Relaxed structures from a DFT study of C at the Σ13 (31-40)[0001] symmetric tilt grain boundary in hcp Ru

They can include metastable forms and reference structures, such as a clean host or a free molecule. Learned potentials proposed many of the starting structures, and made any amorphous part.

A slab (1 C and 144 Ru atoms, net moment 3 μB), relaxed in r2SCAN with the first 24 atoms held:
145
Lattice="8.5247 0 0 4.2623 9.7498 0 0 0 35.93" pbc="T T F"
Ru 5.33 7.684 16.009
Ru 9.592 7.684 16.009
Ru 3.198 2.045 16.14
Ru 7.461 2.045 16.14
Ru 1.067 0.569 16.972
Ru 5.33 0.569 16.972
Ru 3.198 4.705 17.089
Ru 7.461 4.705 17.089
Ru 5.33 3.214 17.297
Ru 9.592 3.214 17.297
Ru 3.198 7.139 17.406
Ru 7.461 7.139 17.406
Ru 3.198 2.265 18.526
Ru 7.461 2.265 18.526
Ru 5.33 8.091 18.634
Ru 9.592 8.091 18.634
Ru 7.461 9.581 18.842
Ru 11.723 9.581 18.842
Ru 5.33 5.447 18.957
Ru 9.592 5.447 18.957
Ru 3.198 6.922 19.791
Ru 7.461 6.922 19.791
Ru 5.33 2.812 19.922
Ru 9.592 2.812 19.922
Ru 5.328 7.522 6.499
Ru 9.591 7.522 6.499
Ru 3.197 1.688 6.7
Ru 7.46 1.688 6.7
Ru 1.067 0.05 7.06
Ru 5.329 0.05 7.06
Ru 3.198 4.258 7.247
Ru 7.46 4.258 7.247
Ru 5.329 2.834 7.649
Ru 9.591 2.834 7.649
Ru 3.196 6.953 7.862
Ru 7.459 6.952 7.862
Ru 5.329 5.445 8.273
Ru 9.592 5.445 8.273
Ru 7.46 9.542 8.494
Ru 11.722 9.542 8.494
Ru 5.328 8.072 8.981
Ru 9.591 8.072 8.981
Ru 3.198 2.461 9.141
Ru 7.46 2.462 9.141
Ru 1.067 0.968 9.569
Ru 5.329 0.968 9.569
Ru 3.198 5.078 9.764
Ru 7.461 5.078 9.764
Ru 5.329 3.585 10.224
Ru 9.591 3.585 10.224
Ru 7.46 7.688 10.482
Ru 11.723 7.688 10.482
Ru 5.33 6.185 10.864
Ru 9.592 6.185 10.864
Ru 3.198 0.563 11.078
Ru 7.46 0.563 11.078
Ru 5.329 8.826 11.578
Ru 9.591 8.827 11.578
Ru 3.198 3.193 11.772
Ru 7.46 3.193 11.772
Ru 1.067 1.683 12.152
Ru 5.329 1.683 12.152
Ru 3.198 5.81 12.367
Ru 7.46 5.81 12.367
Ru 5.329 4.322 12.872
Ru 9.591 4.322 12.872
Ru 7.46 8.441 13.09
Ru 11.722 8.441 13.09
Ru 5.329 6.936 13.441
Ru 9.591 6.936 13.441
Ru 3.198 1.294 13.648
Ru 7.46 1.293 13.648
Ru 5.329 9.572 14.221
Ru 9.591 9.572 14.221
Ru 3.198 3.932 14.377
Ru 7.46 3.932 14.377
Ru 1.067 2.425 14.729
Ru 5.33 2.424 14.73
Ru 3.198 6.527 14.93
Ru 7.46 6.527 14.93
Ru 5.329 5.077 15.479
Ru 9.591 5.077 15.479
Ru 7.46 9.199 15.752
Ru 11.723 9.199 15.752
Ru 3.198 4.327 20.18
Ru 7.46 4.327 20.181
Ru 1.067 0.205 20.452
Ru 5.329 0.206 20.454
Ru 3.198 1.655 21
Ru 7.46 1.655 21.002
Ru 5.33 7.299 21.202
Ru 9.592 7.3 21.203
Ru 7.46 8.81 21.553
Ru 11.723 8.809 21.554
Ru 5.33 4.697 21.711
Ru 9.591 4.698 21.711
Ru 3.197 6.167 22.281
Ru 7.461 6.166 22.282
Ru 1.066 2.065 22.49
Ru 5.328 2.064 22.489
Ru 3.194 3.569 22.843
Ru 7.462 3.567 22.848
Ru 5.329 9.201 23.056
Ru 9.591 9.2 23.06
Ru 3.196 0.938 23.563
Ru 7.459 0.939 23.565
Ru 5.329 6.557 23.774
Ru 9.593 6.56 23.771
Ru 7.462 8.067 24.155
Ru 11.722 8.069 24.156
Ru 5.327 3.953 24.358
Ru 9.588 3.951 24.371
Ru 3.199 5.441 24.855
Ru 7.468 5.442 24.861
Ru 1.061 1.311 25.066
Ru 5.33 1.317 25.065
Ru 3.189 2.817 25.452
Ru 7.46 2.818 25.467
Ru 5.331 8.451 25.689
Ru 9.59 8.453 25.708
Ru 3.202 0.2 26.146
Ru 7.461 0.2 26.157
Ru 5.333 5.845 26.359
Ru 9.6 5.838 26.377
Ru 7.453 7.325 26.796
Ru 11.724 7.331 26.795
Ru 5.323 3.202 26.945
Ru 9.62 3.195 26.987
Ru 3.217 4.69 27.428
Ru 7.438 4.689 27.44
Ru 1.072 0.578 27.628
Ru 5.329 0.571 27.643
Ru 3.233 2.063 28.044
Ru 7.41 2.059 28.114
Ru 5.324 7.736 28.263
Ru 9.593 7.696 28.294
Ru 7.464 9.151 28.677
Ru 11.721 9.151 28.677
Ru 5.299 4.942 28.894
Ru 9.594 5.08 28.864
C 8.321 3.631 29.143
Ru 3.262 6.594 29.262
Ru 7.404 6.634 29.264
Ru 1.127 2.331 29.489
Ru 5.242 2.658 29.451

A slab (1 C and 144 Ru atoms, net moment 2.1 μB), relaxed in r2SCAN with the first 24 atoms held:
145
Lattice="8.5247 0 0 4.2623 9.7498 0 0 0 35.93" pbc="T T F"
Ru 5.33 7.684 16.009
Ru 9.592 7.684 16.009
Ru 3.198 2.045 16.14
Ru 7.461 2.045 16.14
Ru 1.067 0.569 16.972
Ru 5.33 0.569 16.972
Ru 3.198 4.705 17.089
Ru 7.461 4.705 17.089
Ru 5.33 3.214 17.297
Ru 9.592 3.214 17.297
Ru 3.198 7.139 17.406
Ru 7.461 7.139 17.406
Ru 3.198 2.265 18.526
Ru 7.461 2.265 18.526
Ru 5.33 8.091 18.634
Ru 9.592 8.091 18.634
Ru 7.461 9.581 18.842
Ru 11.723 9.581 18.842
Ru 5.33 5.447 18.957
Ru 9.592 5.447 18.957
Ru 3.198 6.922 19.791
Ru 7.461 6.922 19.791
Ru 5.33 2.812 19.922
Ru 9.592 2.812 19.922
C 8.417 3.103 6.096
Ru 5.335 7.497 6.506
Ru 9.587 7.479 6.497
Ru 3.252 1.671 6.684
Ru 7.323 1.659 6.676
Ru 9.561 9.744 7.034
Ru 1.092 0.015 7.067
Ru 3.213 4.28 7.245
Ru 7.427 4.324 7.206
Ru 9.624 2.819 7.584
Ru 5.297 2.856 7.67
Ru 3.191 6.958 7.864
Ru 7.46 6.95 7.874
Ru 5.311 5.468 8.282
Ru 9.61 5.458 8.299
Ru 7.466 9.543 8.504
Ru 11.717 9.539 8.486
Ru 5.329 8.08 8.983
Ru 9.592 8.067 8.983
Ru 7.461 2.469 9.121
Ru 3.22 2.457 9.152
Ru 1.054 0.977 9.554
Ru 5.329 0.965 9.566
Ru 3.203 5.076 9.774
Ru 7.463 5.081 9.776
Ru 5.333 3.585 10.23
Ru 9.581 3.584 10.21
Ru 7.457 7.687 10.486
Ru 11.726 7.687 10.489
Ru 5.33 6.183 10.872
Ru 9.594 6.182 10.864
Ru 3.194 0.566 11.075
Ru 7.461 0.571 11.065
Ru 5.328 8.829 11.577
Ru 9.592 8.83 11.576
Ru 3.195 3.193 11.767
Ru 7.461 3.191 11.762
Ru 1.069 1.681 12.149
Ru 5.33 1.683 12.148
Ru 3.197 5.811 12.37
Ru 7.462 5.811 12.376
Ru 5.33 4.321 12.875
Ru 9.589 4.321 12.873
Ru 7.461 8.443 13.093
Ru 11.723 8.441 13.089
Ru 5.33 6.938 13.441
Ru 9.591 6.938 13.442
Ru 3.197 1.295 13.648
Ru 7.462 1.294 13.645
Ru 5.33 9.573 14.222
Ru 9.592 9.572 14.221
Ru 3.199 3.932 14.379
Ru 7.459 3.932 14.38
Ru 1.067 2.426 14.728
Ru 5.33 2.425 14.728
Ru 3.198 6.529 14.93
Ru 7.46 6.528 14.928
Ru 5.329 5.078 15.481
Ru 9.592 5.076 15.475
Ru 7.462 9.2 15.754
Ru 11.723 9.199 15.753
Ru 3.198 4.326 20.178
Ru 7.46 4.327 20.178
Ru 1.067 0.204 20.453
Ru 5.329 0.205 20.453
Ru 3.198 1.655 21.001
Ru 7.46 1.655 21.001
Ru 5.33 7.302 21.201
Ru 9.592 7.302 21.202
Ru 7.46 8.809 21.555
Ru 11.722 8.809 21.554
Ru 5.329 4.699 21.709
Ru 9.591 4.699 21.709
Ru 3.198 6.171 22.283
Ru 7.46 6.171 22.283
Ru 1.067 2.063 22.49
Ru 5.329 2.064 22.49
Ru 3.198 3.568 22.841
Ru 7.46 3.568 22.841
Ru 5.329 9.2 23.059
Ru 9.591 9.2 23.059
Ru 3.198 0.937 23.564
Ru 7.46 0.937 23.564
Ru 5.329 6.56 23.779
Ru 9.592 6.56 23.779
Ru 7.46 8.07 24.16
Ru 11.723 8.07 24.16
Ru 5.329 3.954 24.353
Ru 9.591 3.954 24.353
Ru 3.198 5.44 24.853
Ru 7.46 5.44 24.853
Ru 1.067 1.313 25.067
Ru 5.33 1.313 25.067
Ru 3.198 2.816 25.449
Ru 7.46 2.816 25.449
Ru 5.329 8.462 25.707
Ru 9.591 8.462 25.707
Ru 3.198 0.206 26.168
Ru 7.461 0.206 26.168
Ru 5.329 5.846 26.362
Ru 9.591 5.846 26.362
Ru 7.46 7.339 26.79
Ru 11.723 7.339 26.79
Ru 5.329 3.2 26.95
Ru 9.591 3.2 26.95
Ru 3.197 4.67 27.437
Ru 7.46 4.67 27.437
Ru 1.067 0.572 27.659
Ru 5.329 0.572 27.659
Ru 3.196 2.08 28.069
Ru 7.459 2.08 28.069
Ru 5.329 7.712 28.282
Ru 9.591 7.712 28.282
Ru 7.46 9.136 28.684
Ru 11.722 9.136 28.684
Ru 5.329 4.927 28.871
Ru 9.591 4.928 28.871
Ru 3.197 6.565 29.231
Ru 7.46 6.565 29.232
Ru 5.328 2.65 29.432
Ru 9.591 2.65 29.432

A slab (1 C and 144 Ru atoms, net moment 3.8 μB), relaxed in r2SCAN with the first 24 atoms held:
145
Lattice="8.5247 0 0 4.2623 9.7498 0 0 0 35.93" pbc="T T F"
Ru 5.33 7.684 16.009
Ru 9.592 7.684 16.009
Ru 3.198 2.045 16.14
Ru 7.461 2.045 16.14
Ru 1.067 0.569 16.972
Ru 5.33 0.569 16.972
Ru 3.198 4.705 17.089
Ru 7.461 4.705 17.089
Ru 5.33 3.214 17.297
Ru 9.592 3.214 17.297
Ru 3.198 7.139 17.406
Ru 7.461 7.139 17.406
Ru 3.198 2.265 18.526
Ru 7.461 2.265 18.526
Ru 5.33 8.091 18.634
Ru 9.592 8.091 18.634
Ru 7.461 9.581 18.842
Ru 11.723 9.581 18.842
Ru 5.33 5.447 18.957
Ru 9.592 5.447 18.957
Ru 3.198 6.922 19.791
Ru 7.461 6.922 19.791
Ru 5.33 2.812 19.922
Ru 9.592 2.812 19.922
Ru 5.327 7.506 6.501
Ru 9.589 7.517 6.496
Ru 3.272 1.629 6.686
Ru 7.385 1.629 6.686
C 9.592 4.414 6.656
Ru 5.328 0.036 7.049
Ru 1.067 0.031 7.057
Ru 3.11 4.283 7.196
Ru 7.547 4.282 7.195
Ru 9.59 2.689 7.566
Ru 5.328 2.862 7.636
Ru 3.222 6.971 7.875
Ru 7.433 6.971 7.875
Ru 5.329 5.429 8.249
Ru 9.59 5.525 8.302
Ru 7.46 9.537 8.509
Ru 11.72 9.537 8.508
Ru 5.328 8.072 8.988
Ru 9.59 8.061 8.985
Ru 3.187 2.459 9.122
Ru 7.47 2.459 9.122
Ru 1.066 0.936 9.608
Ru 5.328 0.982 9.564
Ru 3.198 5.078 9.752
Ru 7.459 5.078 9.753
Ru 5.328 3.578 10.203
Ru 9.59 3.575 10.231
Ru 7.455 7.683 10.49
Ru 11.726 7.683 10.489
Ru 5.329 6.17 10.86
Ru 9.591 6.181 10.892
Ru 3.204 0.562 11.081
Ru 7.454 0.563 11.081
Ru 5.328 8.829 11.581
Ru 9.591 8.829 11.574
Ru 3.199 3.19 11.761
Ru 7.458 3.19 11.761
Ru 1.067 1.682 12.148
Ru 5.329 1.684 12.15
Ru 3.201 5.803 12.371
Ru 7.456 5.803 12.37
Ru 5.329 4.318 12.869
Ru 9.591 4.316 12.864
Ru 7.46 8.441 13.09
Ru 11.723 8.441 13.091
Ru 5.329 6.932 13.438
Ru 9.591 6.934 13.445
Ru 3.198 1.292 13.648
Ru 7.46 1.292 13.648
Ru 5.329 9.569 14.224
Ru 9.591 9.571 14.221
Ru 3.197 3.93 14.375
Ru 7.461 3.93 14.374
Ru 1.067 2.423 14.731
Ru 5.329 2.423 14.729
Ru 3.198 6.526 14.93
Ru 7.46 6.526 14.93
Ru 5.329 5.074 15.476
Ru 9.591 5.076 15.478
Ru 7.461 9.199 15.752
Ru 11.722 9.199 15.752
Ru 3.198 4.327 20.177
Ru 7.46 4.327 20.178
Ru 1.067 0.205 20.453
Ru 5.329 0.205 20.452
Ru 3.198 1.656 21.001
Ru 7.46 1.656 21.001
Ru 5.33 7.302 21.201
Ru 9.592 7.302 21.201
Ru 7.46 8.809 21.554
Ru 11.722 8.809 21.554
Ru 5.329 4.699 21.709
Ru 9.591 4.699 21.709
Ru 3.198 6.171 22.283
Ru 7.46 6.171 22.283
Ru 1.067 2.064 22.49
Ru 5.329 2.064 22.49
Ru 3.198 3.568 22.841
Ru 7.46 3.568 22.841
Ru 5.329 9.2 23.058
Ru 9.591 9.2 23.058
Ru 3.198 0.938 23.564
Ru 7.46 0.937 23.564
Ru 5.329 6.56 23.779
Ru 9.591 6.56 23.779
Ru 7.46 8.07 24.159
Ru 11.722 8.07 24.159
Ru 5.329 3.955 24.353
Ru 9.591 3.955 24.353
Ru 3.197 5.44 24.853
Ru 7.46 5.44 24.853
Ru 1.067 1.313 25.067
Ru 5.329 1.313 25.067
Ru 3.198 2.816 25.449
Ru 7.46 2.816 25.449
Ru 5.328 8.462 25.707
Ru 9.591 8.462 25.707
Ru 3.198 0.206 26.167
Ru 7.46 0.206 26.167
Ru 5.329 5.846 26.362
Ru 9.591 5.846 26.362
Ru 7.46 7.339 26.789
Ru 11.722 7.339 26.789
Ru 5.328 3.2 26.95
Ru 9.591 3.2 26.95
Ru 3.197 4.67 27.437
Ru 7.46 4.67 27.436
Ru 1.067 0.573 27.659
Ru 5.329 0.572 27.659
Ru 3.196 2.08 28.068
Ru 7.458 2.081 28.07
Ru 5.329 7.712 28.282
Ru 9.591 7.712 28.282
Ru 7.46 9.136 28.684
Ru 11.722 9.136 28.684
Ru 5.329 4.928 28.871
Ru 9.591 4.928 28.871
Ru 3.197 6.566 29.231
Ru 7.459 6.566 29.231
Ru 5.326 2.65 29.432
Ru 9.592 2.65 29.431

A slab (1 C and 144 Ru atoms, net moment 2.3 μB), relaxed in r2SCAN with the first 24 atoms held:
145
Lattice="8.5247 0 0 4.2623 9.7498 0 0 0 35.93" pbc="T T F"
Ru 5.33 7.684 16.009
Ru 9.592 7.684 16.009
Ru 3.198 2.045 16.14
Ru 7.461 2.045 16.14
Ru 1.067 0.569 16.972
Ru 5.33 0.569 16.972
Ru 3.198 4.705 17.089
Ru 7.461 4.705 17.089
Ru 5.33 3.214 17.297
Ru 9.592 3.214 17.297
Ru 3.198 7.139 17.406
Ru 7.461 7.139 17.406
Ru 3.198 2.265 18.526
Ru 7.461 2.265 18.526
Ru 5.33 8.091 18.634
Ru 9.592 8.091 18.634
Ru 7.461 9.581 18.842
Ru 11.723 9.581 18.842
Ru 5.33 5.447 18.957
Ru 9.592 5.447 18.957
Ru 3.198 6.922 19.791
Ru 7.461 6.922 19.791
Ru 5.33 2.812 19.922
Ru 9.592 2.812 19.922
C 11.722 7.427 5.994
Ru 5.05 7.62 6.367
Ru 9.87 7.618 6.365
Ru 3.197 1.695 6.695
Ru 7.459 1.698 6.688
Ru 5.326 0.117 7.05
Ru 1.069 0.12 7.051
Ru 3.197 4.251 7.279
Ru 7.46 4.269 7.251
Ru 5.337 2.833 7.654
Ru 9.582 2.833 7.654
Ru 7.458 6.928 7.852
Ru 3.196 6.888 7.984
Ru 5.347 5.445 8.266
Ru 9.574 5.445 8.266
Ru 7.46 9.553 8.488
Ru 11.721 9.558 8.547
Ru 5.345 8.086 8.95
Ru 9.573 8.085 8.95
Ru 7.46 2.444 9.146
Ru 3.197 2.47 9.141
Ru 1.075 0.97 9.573
Ru 5.32 0.97 9.572
Ru 3.198 5.053 9.79
Ru 7.46 5.084 9.761
Ru 5.335 3.585 10.225
Ru 9.583 3.585 10.225
Ru 7.46 7.693 10.45
Ru 11.723 7.699 10.482
Ru 5.333 6.189 10.858
Ru 9.587 6.189 10.858
Ru 3.198 0.562 11.082
Ru 7.46 0.564 11.076
Ru 5.331 8.823 11.565
Ru 9.589 8.823 11.564
Ru 3.197 3.187 11.78
Ru 7.46 3.195 11.773
Ru 1.065 1.684 12.16
Ru 5.331 1.684 12.16
Ru 3.197 5.808 12.371
Ru 7.46 5.813 12.366
Ru 5.329 4.324 12.872
Ru 9.59 4.324 12.872
Ru 7.46 8.44 13.082
Ru 11.722 8.441 13.097
Ru 5.33 6.934 13.439
Ru 9.591 6.935 13.439
Ru 3.198 1.289 13.65
Ru 7.46 1.29 13.653
Ru 5.33 9.568 14.214
Ru 9.591 9.568 14.214
Ru 3.197 3.932 14.377
Ru 7.46 3.933 14.376
Ru 1.067 2.423 14.729
Ru 5.33 2.423 14.729
Ru 3.198 6.528 14.932
Ru 7.46 6.527 14.93
Ru 5.329 5.078 15.478
Ru 9.592 5.078 15.478
Ru 7.46 9.199 15.746
Ru 11.723 9.2 15.748
Ru 3.198 4.327 20.179
Ru 7.46 4.327 20.178
Ru 1.067 0.205 20.452
Ru 5.329 0.205 20.452
Ru 3.198 1.656 21.001
Ru 7.46 1.655 21.001
Ru 5.33 7.302 21.201
Ru 9.592 7.302 21.202
Ru 7.46 8.809 21.554
Ru 11.722 8.809 21.554
Ru 5.329 4.699 21.71
Ru 9.591 4.699 21.71
Ru 3.198 6.171 22.283
Ru 7.46 6.171 22.283
Ru 1.067 2.063 22.49
Ru 5.329 2.063 22.49
Ru 3.198 3.568 22.841
Ru 7.46 3.568 22.841
Ru 5.329 9.2 23.058
Ru 9.591 9.2 23.059
Ru 3.198 0.938 23.564
Ru 7.46 0.938 23.564
Ru 5.329 6.56 23.779
Ru 9.592 6.56 23.779
Ru 7.46 8.07 24.159
Ru 11.723 8.07 24.159
Ru 5.329 3.954 24.353
Ru 9.591 3.954 24.353
Ru 3.198 5.44 24.853
Ru 7.46 5.44 24.853
Ru 1.067 1.313 25.067
Ru 5.329 1.313 25.067
Ru 3.198 2.816 25.449
Ru 7.46 2.816 25.449
Ru 5.329 8.462 25.707
Ru 9.591 8.462 25.707
Ru 3.198 0.206 26.168
Ru 7.461 0.206 26.168
Ru 5.329 5.846 26.362
Ru 9.591 5.846 26.362
Ru 7.46 7.339 26.79
Ru 11.723 7.339 26.79
Ru 5.329 3.2 26.95
Ru 9.591 3.2 26.95
Ru 3.197 4.67 27.437
Ru 7.46 4.67 27.437
Ru 1.067 0.573 27.659
Ru 5.329 0.573 27.659
Ru 3.196 2.08 28.069
Ru 7.459 2.08 28.069
Ru 5.329 7.712 28.282
Ru 9.591 7.712 28.282
Ru 7.46 9.136 28.684
Ru 11.722 9.136 28.684
Ru 5.329 4.928 28.871
Ru 9.591 4.928 28.871
Ru 3.197 6.566 29.231
Ru 7.46 6.566 29.232
Ru 5.328 2.65 29.432
Ru 9.591 2.65 29.432

A slab (1 C and 144 Ru atoms, net moment 2.9 μB), relaxed in r2SCAN with the first 24 atoms held:
145
Lattice="8.5247 0 0 4.2623 9.7498 0 0 0 35.93" pbc="T T F"
Ru 5.33 7.684 16.009
Ru 9.592 7.684 16.009
Ru 3.198 2.045 16.14
Ru 7.461 2.045 16.14
Ru 1.067 0.569 16.972
Ru 5.33 0.569 16.972
Ru 3.198 4.705 17.089
Ru 7.461 4.705 17.089
Ru 5.33 3.214 17.297
Ru 9.592 3.214 17.297
Ru 3.198 7.139 17.406
Ru 7.461 7.139 17.406
Ru 3.198 2.265 18.526
Ru 7.461 2.265 18.526
Ru 5.33 8.091 18.634
Ru 9.592 8.091 18.634
Ru 7.461 9.581 18.842
Ru 11.723 9.581 18.842
Ru 5.33 5.447 18.957
Ru 9.592 5.447 18.957
Ru 3.198 6.922 19.791
Ru 7.461 6.922 19.791
Ru 5.33 2.812 19.922
Ru 9.592 2.812 19.922
C 3.198 6.303 6.199
Ru 5.05 7.396 6.459
Ru 9.869 7.395 6.458
Ru 3.197 1.725 6.67
Ru 7.459 1.664 6.713
Ru 1.024 0.02 7.013
Ru 5.371 0.018 7.013
Ru 3.198 4.491 7.07
Ru 7.46 4.244 7.237
Ru 5.295 2.856 7.634
Ru 9.625 2.857 7.634
Ru 7.46 6.929 7.834
Ru 3.197 6.966 8.075
Ru 5.35 5.438 8.302
Ru 9.57 5.438 8.302
Ru 7.46 9.552 8.422
Ru 11.722 9.543 8.535
Ru 5.359 8.076 8.963
Ru 9.56 8.076 8.963
Ru 3.198 2.457 9.146
Ru 7.46 2.461 9.129
Ru 1.076 0.959 9.535
Ru 5.32 0.959 9.536
Ru 3.198 5.04 9.801
Ru 7.46 5.067 9.755
Ru 5.322 3.567 10.227
Ru 9.597 3.566 10.227
Ru 7.46 7.693 10.456
Ru 11.723 7.716 10.546
Ru 5.333 6.179 10.865
Ru 9.588 6.178 10.865
Ru 3.198 0.571 11.057
Ru 7.46 0.564 11.073
Ru 5.339 8.831 11.576
Ru 9.581 8.831 11.576
Ru 3.198 3.186 11.777
Ru 7.46 3.197 11.767
Ru 1.063 1.682 12.149
Ru 5.333 1.682 12.148
Ru 3.198 5.803 12.37
Ru 7.46 5.813 12.364
Ru 5.331 4.321 12.873
Ru 9.589 4.321 12.872
Ru 7.46 8.438 13.085
Ru 11.722 8.442 13.103
Ru 5.33 6.937 13.444
Ru 9.591 6.936 13.444
Ru 3.198 1.284 13.643
Ru 7.46 1.292 13.651
Ru 5.33 9.569 14.216
Ru 9.591 9.568 14.216
Ru 3.198 3.93 14.379
Ru 7.46 3.93 14.376
Ru 1.068 2.421 14.727
Ru 5.329 2.421 14.727
Ru 3.198 6.523 14.934
Ru 7.46 6.524 14.931
Ru 5.33 5.075 15.477
Ru 9.591 5.075 15.476
Ru 7.46 9.199 15.747
Ru 11.723 9.201 15.754
Ru 3.198 4.326 20.179
Ru 7.46 4.327 20.178
Ru 1.067 0.204 20.452
Ru 5.329 0.204 20.452
Ru 3.198 1.655 21.001
Ru 7.46 1.655 21.001
Ru 5.33 7.302 21.201
Ru 9.592 7.302 21.202
Ru 7.46 8.809 21.554
Ru 11.722 8.809 21.555
Ru 5.329 4.699 21.71
Ru 9.592 4.699 21.71
Ru 3.198 6.171 22.283
Ru 7.46 6.171 22.283
Ru 1.067 2.063 22.49
Ru 5.329 2.063 22.49
Ru 3.198 3.568 22.841
Ru 7.46 3.568 22.841
Ru 5.329 9.2 23.058
Ru 9.591 9.2 23.059
Ru 3.198 0.937 23.564
Ru 7.46 0.937 23.564
Ru 5.329 6.56 23.779
Ru 9.592 6.56 23.779
Ru 7.46 8.07 24.16
Ru 11.722 8.07 24.16
Ru 5.329 3.954 24.353
Ru 9.591 3.954 24.353
Ru 3.198 5.44 24.853
Ru 7.46 5.44 24.853
Ru 1.067 1.313 25.067
Ru 5.329 1.313 25.067
Ru 3.198 2.816 25.449
Ru 7.46 2.816 25.449
Ru 5.329 8.462 25.707
Ru 9.591 8.462 25.707
Ru 3.198 0.206 26.168
Ru 7.461 0.206 26.168
Ru 5.329 5.846 26.362
Ru 9.591 5.846 26.362
Ru 7.46 7.339 26.79
Ru 11.723 7.339 26.79
Ru 5.328 3.2 26.95
Ru 9.591 3.2 26.95
Ru 3.197 4.67 27.437
Ru 7.46 4.67 27.437
Ru 1.067 0.573 27.659
Ru 5.329 0.573 27.659
Ru 3.196 2.081 28.071
Ru 7.459 2.08 28.069
Ru 5.329 7.712 28.282
Ru 9.591 7.712 28.282
Ru 7.46 9.135 28.684
Ru 11.722 9.136 28.684
Ru 5.329 4.927 28.871
Ru 9.591 4.927 28.871
Ru 3.197 6.565 29.232
Ru 7.46 6.565 29.232
Ru 5.331 2.649 29.432
Ru 9.588 2.649 29.432

A slab (1 C and 143 Ru atoms, net moment 4.1 μB), relaxed in r2SCAN with the first 24 atoms held:
144
Lattice="8.5247 0 0 4.2623 9.7498 0 0 0 35.93" pbc="T T F"
Ru 5.33 7.684 16.009
Ru 9.592 7.684 16.009
Ru 3.198 2.045 16.14
Ru 7.461 2.045 16.14
Ru 1.067 0.569 16.972
Ru 5.33 0.569 16.972
Ru 3.198 4.705 17.089
Ru 7.461 4.705 17.089
Ru 5.33 3.214 17.297
Ru 9.592 3.214 17.297
Ru 3.198 7.139 17.406
Ru 7.461 7.139 17.406
Ru 3.198 2.265 18.526
Ru 7.461 2.265 18.526
Ru 5.33 8.091 18.634
Ru 9.592 8.091 18.634
Ru 7.461 9.581 18.842
Ru 11.723 9.581 18.842
Ru 5.33 5.447 18.957
Ru 9.592 5.447 18.957
Ru 3.198 6.922 19.791
Ru 7.461 6.922 19.791
Ru 5.33 2.812 19.922
Ru 9.592 2.812 19.922
Ru 5.328 7.522 6.5
Ru 9.591 7.522 6.499
Ru 3.197 1.688 6.7
Ru 7.46 1.688 6.7
Ru 1.067 0.051 7.06
Ru 5.329 0.05 7.06
Ru 3.198 4.259 7.247
Ru 7.46 4.259 7.247
Ru 5.329 2.835 7.649
Ru 9.591 2.835 7.649
Ru 3.196 6.952 7.862
Ru 7.459 6.953 7.862
Ru 5.33 5.445 8.272
Ru 9.592 5.445 8.273
Ru 7.46 9.543 8.494
Ru 11.722 9.543 8.494
Ru 5.328 8.072 8.981
Ru 9.591 8.072 8.981
Ru 3.198 2.462 9.142
Ru 7.46 2.462 9.142
Ru 1.066 0.969 9.569
Ru 5.329 0.969 9.569
Ru 3.198 5.079 9.764
Ru 7.461 5.079 9.764
Ru 5.329 3.585 10.224
Ru 9.591 3.585 10.224
Ru 7.46 7.689 10.482
Ru 11.723 7.689 10.482
Ru 5.329 6.186 10.864
Ru 9.592 6.186 10.864
Ru 3.198 0.563 11.078
Ru 7.46 0.563 11.078
Ru 5.329 8.827 11.578
Ru 9.591 8.827 11.578
Ru 3.198 3.193 11.772
Ru 7.46 3.193 11.772
Ru 1.067 1.683 12.152
Ru 5.329 1.683 12.152
Ru 3.198 5.81 12.367
Ru 7.46 5.81 12.367
Ru 5.329 4.322 12.873
Ru 9.591 4.322 12.873
Ru 7.46 8.441 13.09
Ru 11.722 8.441 13.09
Ru 5.329 6.936 13.441
Ru 9.592 6.936 13.441
Ru 3.198 1.294 13.648
Ru 7.46 1.294 13.648
Ru 5.329 9.572 14.221
Ru 9.591 9.572 14.221
Ru 3.198 3.932 14.377
Ru 7.46 3.932 14.377
Ru 1.067 2.425 14.729
Ru 5.33 2.425 14.729
Ru 3.198 6.528 14.931
Ru 7.46 6.528 14.93
Ru 5.329 5.077 15.479
Ru 9.592 5.077 15.479
Ru 7.46 9.199 15.752
Ru 11.723 9.199 15.752
Ru 3.198 4.327 20.187
Ru 7.46 4.327 20.184
Ru 1.067 0.205 20.454
Ru 5.329 0.203 20.453
Ru 3.198 1.653 21
Ru 7.461 1.653 20.999
Ru 5.33 7.297 21.2
Ru 9.591 7.3 21.203
Ru 7.458 8.809 21.554
Ru 11.724 8.807 21.552
Ru 5.329 4.695 21.719
Ru 9.591 4.695 21.714
Ru 3.197 6.164 22.279
Ru 7.46 6.163 22.28
Ru 1.067 2.063 22.489
Ru 5.327 2.06 22.49
Ru 3.2 3.566 22.843
Ru 7.459 3.566 22.843
Ru 5.328 9.196 23.062
Ru 9.594 9.197 23.055
Ru 3.199 0.934 23.564
Ru 7.46 0.937 23.559
Ru 5.329 6.557 23.767
Ru 9.592 6.562 23.778
Ru 7.459 8.071 24.162
Ru 11.722 8.066 24.161
Ru 5.329 3.942 24.374
Ru 9.586 3.953 24.363
Ru 3.201 5.434 24.847
Ru 7.459 5.438 24.853
Ru 1.075 1.306 25.068
Ru 5.329 1.314 25.074
Ru 3.188 2.822 25.466
Ru 7.454 2.818 25.456
Ru 5.337 8.453 25.707
Ru 9.581 8.46 25.707
Ru 3.198 0.199 26.148
Ru 7.453 0.192 26.139
Ru 5.335 5.831 26.385
Ru 9.595 5.824 26.367
Ru 7.47 7.317 26.779
Ru 11.717 7.328 26.78
Ru 5.348 3.229 26.969
Ru 9.579 3.213 26.976
Ru 3.198 4.67 27.419
Ru 7.476 4.666 27.44
Ru 1.047 0.561 27.636
Ru 5.337 0.56 27.645
Ru 7.435 2.049 28.013
Ru 3.246 2.105 28.044
Ru 5.335 7.647 28.282
Ru 9.589 7.727 28.273
Ru 11.718 9.132 28.651
Ru 7.43 9.184 28.751
Ru 9.618 4.95 28.905
Ru 5.331 5.063 28.864
Ru 3.164 6.578 29.236
Ru 7.531 6.595 29.246
C 2.166 1.044 29.352
Ru 9.426 2.526 29.466
